Relaxed crystal structures

LiBaLuS3 (Cmcm), relaxed in r2SCAN:
{"group": "Cmcm", "cell": {"a": 4.037, "b": 13.474, "c": 10.101}, "sites": [["Ba", "4c", 0, 0.7442, 0.25], ["Lu", "4a", 0, 0, 0], ["Li", "4c", 0, 0.4701, 0.25], ["S", "8f", 0, 0.3713, 0.0569], ["S", "4c", 0, 0.0639, 0.25]]}

Na2LuYS4 (R-3m), relaxed in r2SCAN:
{"group": "R-3m", "cell": {"a": 3.93, "c": 39.689}, "sites": [["Lu", "3a", 0, 0, 0], ["Y", "3b", 0, 0, 0.5], ["Na", "6c", 0, 0, 0.2507], ["S", "6c", 0, 0, 0.1281], ["S", "6c", 0, 0, 0.3703]]}
